Relaxed structures: P63/mmc TaS2(0001) on P63/mcm Zr5Al3C(10-10)

10 cells of TaS2(0001) on 2 of Zr5Al3C(10-10), with [1-100] along [0001]; the film is strained by −0.1% and −2.4% in the plane and +1.0% along its normal. The learned potential PET-MAD placed the film on the substrate, for up to three pairs of terminations. DFT then relaxed up to 6 Å on each side of the interface, with the rest of the substrate held and the rest of the film rigid, and the same atoms of each slab alone.

The interface (24 Al, 8 C, 40 S, 20 Ta and 40 Zr atoms), relaxed in r2SCAN+rVV10:
132
Lattice="5.6168 0 0 0 16.5938 0 0 0 38.4" pbc="T T F"
Al 1.403 2.499 7.273
Al 4.21 5.797 7.279
Al 1.403 10.796 7.273
Al 4.21 14.094 7.279
Zr 0.007 -0.001 7.775
Zr 2.806 0.001 7.771
Zr 0.007 8.296 7.775
Zr 2.806 8.298 7.771
Zr 4.216 3.215 8.595
Zr 1.41 5.079 8.595
Zr 4.216 11.512 8.595
Zr 1.41 13.376 8.595
Al 4.211 0.798 10.135
Zr 1.406 2.278 10.145
Zr 4.217 6.014 10.145
Al 1.407 7.496 10.139
Al 4.211 9.095 10.135
Zr 1.406 10.575 10.145
Zr 4.217 14.31 10.145
Al 1.407 15.793 10.139
C 0.001 4.146 10.177
C 2.81 4.147 10.175
C 0.001 12.443 10.177
C 2.81 12.444 10.175
Zr 4.214 3.213 11.769
Zr 1.407 5.08 11.769
Zr 4.214 11.51 11.769
Zr 1.407 13.377 11.769
Zr 0 0 12.537
Zr 2.808 0 12.537
Zr 0 8.297 12.537
Zr 2.808 8.297 12.537
Al 1.404 2.486 13.021
Al 4.213 5.811 13.021
Al 1.404 10.783 13.021
Al 4.213 14.107 13.021
Al 4.213 1.662 14.449
Al 1.404 6.635 14.449
Al 4.213 9.959 14.449
Al 1.404 14.932 14.449
Zr 0 4.148 14.933
Zr 2.808 4.148 14.933
Zr 0 12.445 14.933
Zr 2.808 12.445 14.933
Zr 1.391 0.944 15.696
Zr 4.199 7.351 15.695
Zr 1.397 9.241 15.695
Zr 4.206 15.649 15.695
C 5.605 0.019 17.266
Zr 4.18 1.871 17.279
Zr 1.373 6.424 17.278
C 2.797 8.276 17.265
C 5.599 8.302 17.267
C 2.79 16.587 17.268
Al 1.4 3.388 17.406
Al 4.211 4.907 17.405
Zr 4.191 10.172 17.394
Al 1.473 11.684 17.359
Al 4.282 13.205 17.359
Zr 1.383 14.717 17.394
Zr 1.355 9.255 18.808
Zr 4.164 15.633 18.81
Zr 1.429 0.895 18.865
Zr 4.238 7.399 18.864
Zr 0.119 12.046 19.801
Zr 2.928 12.837 19.8
Al 4.444 1.612 19.923
Zr 2.862 3.969 19.879
Zr 0.054 4.326 19.882
Al 1.635 6.685 19.921
Al 3.748 9.853 20.227
Al 0.942 15.03 20.226
S 1.296 9.888 21.658
S 4.105 14.99 21.66
S 1.362 0.138 21.816
S 4.17 8.146 21.813
S 4.094 11.618 21.798
S 1.286 13.261 21.799
S 1.248 3.303 21.981
S 4.055 4.979 21.983
S 4.08 1.694 22.099
S 1.271 6.587 22.096
Ta 3.184 9.915 23.367
Ta 0.381 11.58 23.362
Ta 3.189 13.297 23.363
Ta 0.376 14.961 23.369
Ta 0.361 8.342 23.478
Ta 3.169 16.534 23.48
Ta 0.361 1.636 23.601
Ta 3.126 3.344 23.619
Ta 0.317 4.938 23.618
Ta 3.169 6.647 23.6
S 4.108 11.616 24.907
S 1.3 13.26 24.908
S 4.104 8.374 25.036
S 1.331 10.015 24.952
S 4.139 14.861 24.954
S 1.296 16.503 25.038
S 4.064 1.599 25.108
S 1.256 6.684 25.105
S 1.254 3.288 25.168
S 4.062 4.996 25.168
S 2.189 1.652 28.021
S 4.997 3.311 28.021
S 2.189 4.97 28.021
S 4.997 6.63 28.021
S 2.189 8.289 28.021
S 4.997 9.949 28.021
S 2.189 11.608 28.021
S 4.997 13.267 28.021
S 2.189 14.927 28.021
S 4.997 16.586 28.021
Ta 0.306 1.652 29.579
Ta 3.114 3.312 29.579
Ta 0.306 4.971 29.579
Ta 3.114 6.63 29.579
Ta 0.306 8.29 29.579
Ta 3.114 9.949 29.579
Ta 0.306 11.608 29.579
Ta 3.114 13.268 29.579
Ta 0.306 14.927 29.579
Ta 3.114 16.587 29.579
S 2.189 1.651 31.151
S 4.997 3.31 31.151
S 2.189 4.97 31.151
S 4.997 6.629 31.151
S 2.189 8.288 31.151
S 4.997 9.948 31.151
S 2.189 11.607 31.151
S 4.997 13.266 31.151
S 2.189 14.926 31.151
S 4.997 16.585 31.151

The strained slab of P63/mmc TaS2(0001) alone (40 S and 20 Ta atoms), relaxed in r2SCAN+rVV10:
60
Lattice="5.6168 0 0 0 16.5938 0 0 0 22.4" pbc="T T F"
S 4.074 1.65 6.584
S 1.264 3.311 6.584
S 4.072 4.969 6.583
S 1.266 6.629 6.584
S 4.072 8.289 6.582
S 1.265 9.947 6.584
S 4.073 11.608 6.583
S 1.264 13.266 6.583
S 4.074 14.926 6.584
S 1.264 16.585 6.583
Ta 0.338 1.653 8.152
Ta 3.146 3.309 8.152
Ta 0.335 4.972 8.152
Ta 3.148 6.629 8.152
Ta 0.334 8.288 8.152
Ta 3.147 9.95 8.152
Ta 0.337 11.607 8.152
Ta 3.144 13.268 8.152
Ta 0.339 14.926 8.152
Ta 3.143 16.585 8.152
S 4.076 1.651 9.713
S 1.267 3.311 9.713
S 4.075 4.969 9.714
S 1.268 6.63 9.713
S 4.075 8.289 9.714
S 1.267 9.947 9.713
S 4.075 11.608 9.714
S 1.267 13.266 9.714
S 4.076 14.926 9.713
S 1.266 16.586 9.714
S 2.204 1.649 12.689
S 5.012 3.308 12.689
S 2.204 4.968 12.689
S 5.012 6.627 12.689
S 2.204 8.287 12.689
S 5.012 9.946 12.689
S 2.204 11.605 12.689
S 5.012 13.265 12.689
S 2.204 14.924 12.689
S 5.012 16.584 12.689
Ta 0.321 1.649 14.248
Ta 3.129 3.309 14.248
Ta 0.321 4.968 14.248
Ta 3.129 6.628 14.248
Ta 0.321 8.287 14.248
Ta 3.129 9.946 14.248
Ta 0.321 11.606 14.248
Ta 3.129 13.265 14.248
Ta 0.321 14.924 14.248
Ta 3.129 16.584 14.248
S 2.204 1.648 15.82
S 5.012 3.307 15.82
S 2.204 4.967 15.82
S 5.012 6.626 15.82
S 2.204 8.286 15.82
S 5.012 9.945 15.82
S 2.204 11.604 15.82
S 5.012 13.264 15.82
S 2.204 14.923 15.82
S 5.012 16.582 15.82
